Relaxed structures: P-3m1 ZrS2(0001) on Fm-3m Rb2S(110)

11 cells of ZrS2(0001) on 3 of Rb2S(110), with [5-4-10] along [1-1-2]; the film is strained by +2.2% and −4.1% in the plane and +0.9% along its normal. The learned potential PET-MAD placed the film on the substrate, for up to three pairs of terminations. DFT then relaxed up to 6 Å on each side of the interface, with the rest of the substrate held and the rest of the film rigid, and the same atoms of each slab alone.

The interface (42 Rb, 109 S and 44 Zr atoms), relaxed in r2SCAN+rVV10:
195
Lattice="5.4566 7.7169 0 -10.9133 7.7169 0 0 0 53.76" pbc="T T F"
Rb -8.188 5.889 6.893
Rb -2.732 5.889 6.893
Rb 2.725 5.889 6.893
Rb -8.189 9.541 6.893
Rb -2.733 9.541 6.893
Rb 2.724 9.541 6.893
S -5.465 7.714 7.125
S -0.009 7.714 7.125
S 5.448 7.714 7.125
S -2.735 3.857 9.57
S 2.721 3.857 9.57
S -2.735 11.574 9.57
Rb -0.003 1.948 9.716
Rb -5.461 5.764 9.722
Rb -0.005 5.764 9.722
Rb -5.459 9.665 9.716
Rb -0.003 9.665 9.716
Rb -5.461 13.481 9.722
S 0 0 12.401
Rb -2.728 1.929 12.401
Rb -8.185 5.788 12.401
Rb -2.728 5.788 12.401
Rb 2.728 5.788 12.401
S -5.457 7.717 12.401
S 0 7.717 12.401
Rb -8.185 9.646 12.401
Rb -2.728 9.646 12.401
Rb 0 1.929 15.13
S -2.728 3.858 15.13
S 2.728 3.858 15.13
Rb -5.457 5.788 15.13
Rb 0 5.788 15.13
Rb -5.457 9.646 15.13
Rb 0 9.646 15.13
S -2.728 11.575 15.13
Rb -5.457 13.505 15.13
S 0 0 17.858
Rb -2.728 1.929 17.858
Rb -8.185 5.788 17.858
Rb -2.728 5.788 17.858
Rb 2.728 5.788 17.858
S -5.457 7.717 17.858
S 0 7.717 17.858
Rb -8.185 9.646 17.858
Rb -2.728 9.646 17.858
Rb -5.46 5.746 20.549
Rb -5.462 9.703 20.531
Rb -0.016 1.978 20.568
S 2.722 3.856 20.649
Rb -0.012 5.736 20.57
Rb -0.009 9.683 20.568
S -2.739 11.593 20.633
Rb -5.474 13.47 20.554
S -2.746 3.855 20.66
S -5.465 7.744 23.049
S -0.036 7.707 23.075
S 5.424 7.722 23.072
Rb -8.204 5.911 23.439
Rb -2.78 9.668 23.449
Rb 2.738 5.793 23.515
Rb -2.785 5.898 23.479
Rb 2.681 9.545 23.515
Rb -8.179 9.581 23.477
S 2.058 3.575 26.333
S -4.864 6.365 26.349
S -8.362 7.766 26.349
S -5.359 9.864 26.328
S -2.397 11.957 26.338
S -5.862 13.395 26.329
S -0.895 1.45 26.366
S -1.396 4.953 26.375
S 1.559 7.084 26.37
S -1.885 8.443 26.386
S 1.085 10.577 26.363
Zr -5.707 4.49 27.838
Zr 3.695 7.28 27.832
Zr -6.22 7.98 27.814
Zr -9.702 9.386 27.843
Zr -3.249 10.07 27.844
Zr -6.697 11.491 27.807
Zr -3.757 13.595 27.836
Zr -2.235 3.061 27.865
Zr 0.734 5.198 27.862
Zr -2.767 6.574 27.862
Zr 0.226 8.689 27.869
S -0.116 3.29 29.301
S -3.61 4.671 29.309
S 2.859 5.371 29.283
S -7.09 6.088 29.267
S -0.635 6.787 29.305
S -10.55 7.489 29.285
S -4.125 8.195 29.294
S 2.346 8.891 29.304
S -7.57 9.603 29.264
S -1.134 10.314 29.29
S -4.601 11.7 29.281
S -1.012 1.372 32.25
S 1.964 3.476 32.25
S -1.508 4.879 32.25
S -4.981 6.282 32.25
S 1.468 6.984 32.25
S -8.453 7.686 32.25
S -2.004 8.387 32.25
S -5.477 9.79 32.25
S 0.972 10.492 32.25
S -2.5 11.895 32.25
S -5.973 13.298 32.25
Zr 1.115 1.587 33.708
Zr -2.357 2.99 33.708
Zr -5.829 4.393 33.708
Zr 0.619 5.095 33.708
Zr -2.853 6.498 33.708
Zr 3.596 7.2 33.708
Zr -6.325 7.901 33.708
Zr 0.123 8.603 33.708
Zr -3.349 10.006 33.708
Zr -6.822 11.409 33.708
Zr -3.845 13.513 33.708
S -0.23 3.206 35.165
S -3.702 4.609 35.165
S 2.747 5.311 35.165
S -7.174 6.012 35.165
S -0.726 6.714 35.165
S -4.198 8.117 35.165
S 2.251 8.818 35.165
S -7.67 9.52 35.165
S -1.222 10.221 35.165
S -4.694 11.624 35.165
S -5.19 15.132 35.165
S -1.012 1.372 38.161
S 1.964 3.476 38.161
S -1.508 4.879 38.161
S -4.981 6.282 38.161
S 1.468 6.984 38.161
S -8.453 7.686 38.161
S -2.004 8.387 38.161
S -5.477 9.79 38.161
S 0.972 10.492 38.161
S -2.5 11.895 38.161
S -5.973 13.298 38.161
Zr 1.115 1.587 39.619
Zr -2.357 2.99 39.619
Zr -5.829 4.393 39.619
Zr 0.619 5.095 39.619
Zr -2.853 6.498 39.619
Zr 3.596 7.2 39.619
Zr -6.325 7.901 39.619
Zr 0.123 8.603 39.619
Zr -3.349 10.006 39.619
Zr -6.822 11.409 39.619
Zr -3.845 13.513 39.619
S -0.23 3.206 41.076
S -3.702 4.609 41.076
S 2.747 5.311 41.076
S -7.174 6.012 41.076
S -0.726 6.714 41.076
S -4.198 8.117 41.076
S 2.251 8.818 41.076
S -7.67 9.52 41.076
S -1.222 10.221 41.076
S -4.694 11.624 41.076
S -5.19 15.132 41.076
S -1.084 1.31 43.993
S 1.893 3.415 43.993
S -1.58 4.818 43.993
S -5.052 6.221 43.993
S 1.397 6.923 43.993
S -8.524 7.624 43.993
S -2.076 8.326 43.993
S -5.548 9.729 43.993
S 0.901 10.43 43.993
S -2.572 11.834 43.993
S -6.044 13.237 43.993
Zr 1.039 1.518 45.443
Zr -2.433 2.921 45.443
Zr -5.906 4.324 45.443
Zr 0.543 5.025 45.443
Zr -2.929 6.429 45.443
Zr 3.519 7.13 45.443
Zr -6.402 7.832 45.443
Zr 0.047 8.533 45.443
Zr -3.425 9.936 45.443
Zr -6.898 11.339 45.443
Zr -3.922 13.444 45.443
S -0.307 3.139 46.899
S -3.779 4.542 46.899
S 2.67 5.244 46.899
S -7.252 5.945 46.899
S -0.803 6.647 46.899
S -4.275 8.05 46.899
S 2.174 8.751 46.899
S -7.748 9.453 46.899
S -1.299 10.154 46.899
S -4.771 11.557 46.899
S -5.267 15.065 46.899

The strained slab of P-3m1 ZrS2(0001) alone (88 S and 44 Zr atoms), relaxed in r2SCAN+rVV10:
132
Lattice="5.4566 7.7169 0 -10.9133 7.7169 0 0 0 33.6" pbc="T T F"
S -0.925 1.469 6.561
S 2.052 3.573 6.56
S -1.421 4.976 6.561
S -4.892 6.38 6.559
S 1.556 7.083 6.561
S -8.366 7.782 6.56
S -1.916 8.483 6.562
S -5.389 9.887 6.559
S 1.061 10.587 6.561
S -2.413 11.992 6.559
S -5.884 13.396 6.56
Zr -2.267 3.081 8.021
Zr -5.74 4.484 8.013
Zr 0.709 5.186 8.014
Zr -2.763 6.588 8.02
Zr 3.685 7.289 8.017
Zr -6.237 7.991 8.016
Zr 0.212 8.694 8.022
Zr -9.71 9.395 8.017
Zr -3.26 10.095 8.017
Zr -6.732 11.499 8.017
Zr -3.756 13.603 8.019
S -0.144 3.301 9.47
S -3.619 4.703 9.471
S 2.831 5.404 9.47
S -7.089 6.106 9.469
S -0.64 6.806 9.471
S -10.562 7.509 9.47
S -4.114 8.211 9.47
S 2.336 8.912 9.472
S -7.586 9.614 9.469
S -1.138 10.317 9.47
S -4.609 11.718 9.47
S -0.996 1.387 12.392
S 1.98 3.492 12.392
S -1.492 4.895 12.392
S -4.965 6.298 12.392
S 1.484 7 12.392
S -8.437 7.701 12.392
S -1.988 8.403 12.392
S -5.461 9.806 12.392
S 0.988 10.507 12.392
S -2.484 11.91 12.392
S -5.957 13.313 12.392
Zr 1.131 1.603 13.849
Zr -2.341 3.006 13.849
Zr -5.814 4.409 13.849
Zr 0.635 5.111 13.849
Zr -2.837 6.514 13.849
Zr 3.612 7.215 13.849
Zr -6.309 7.917 13.849
Zr 0.139 8.618 13.849
Zr -3.333 10.021 13.849
Zr -6.806 11.424 13.849
Zr -3.829 13.529 13.849
S -0.214 3.222 15.307
S -3.686 4.625 15.307
S 2.763 5.326 15.307
S -7.158 6.028 15.307
S -0.71 6.729 15.307
S -4.182 8.132 15.307
S 2.267 8.834 15.307
S -7.654 9.535 15.307
S -1.206 10.237 15.307
S -4.678 11.64 15.307
S -5.174 15.148 15.307
S -0.996 1.387 18.303
S 1.98 3.492 18.303
S -1.492 4.895 18.303
S -4.965 6.298 18.303
S 1.484 7 18.303
S -8.437 7.701 18.303
S -1.988 8.403 18.303
S -5.461 9.806 18.303
S 0.988 10.507 18.303
S -2.484 11.91 18.303
S -5.957 13.313 18.303
Zr 1.131 1.603 19.761
Zr -2.341 3.006 19.761
Zr -5.814 4.409 19.761
Zr 0.635 5.111 19.761
Zr -2.837 6.514 19.761
Zr 3.612 7.215 19.761
Zr -6.309 7.917 19.761
Zr 0.139 8.618 19.761
Zr -3.333 10.021 19.761
Zr -6.806 11.424 19.761
Zr -3.829 13.529 19.761
S -0.214 3.222 21.218
S -3.686 4.625 21.218
S 2.763 5.326 21.218
S -7.158 6.028 21.218
S -0.71 6.729 21.218
S -4.182 8.132 21.218
S 2.267 8.834 21.218
S -7.654 9.535 21.218
S -1.206 10.237 21.218
S -4.678 11.64 21.218
S -5.174 15.148 21.218
S -1.068 1.326 24.135
S 1.909 3.431 24.135
S -1.564 4.834 24.135
S -5.036 6.237 24.135
S 1.413 6.938 24.135
S -8.508 7.64 24.135
S -2.06 8.341 24.135
S -5.532 9.745 24.135
S 0.917 10.446 24.135
S -2.556 11.849 24.135
S -6.028 13.252 24.135
Zr 1.055 1.533 25.584
Zr -2.417 2.936 25.584
Zr -5.89 4.34 25.584
Zr 0.559 5.041 25.584
Zr -2.913 6.444 25.584
Zr 3.535 7.146 25.584
Zr -6.386 7.847 25.584
Zr 0.063 8.549 25.584
Zr -3.409 9.952 25.584
Zr -6.882 11.355 25.584
Zr -3.905 13.459 25.584
S -0.291 3.155 27.041
S -3.763 4.558 27.041
S 2.686 5.259 27.041
S -7.236 5.961 27.041
S -0.787 6.662 27.041
S -4.259 8.065 27.041
S 2.189 8.767 27.041
S -7.732 9.468 27.041
S -1.283 10.17 27.041
S -4.755 11.573 27.041
S -5.251 15.081 27.041
